Relaxed crystal structures

Mn2RuGa (F-43m), relaxed in r2SCAN:
{"group": "F-43m", "cell": {"a": 6.054}, "sites": [["Mn", "4a", 0, 0, 0], ["Mn", "4c", 0.25, 0.25, 0.25], ["Ru", "4b", 0.5, 0.5, 0.5], ["Ga", "4d", 0.75, 0.75, 0.75]]}
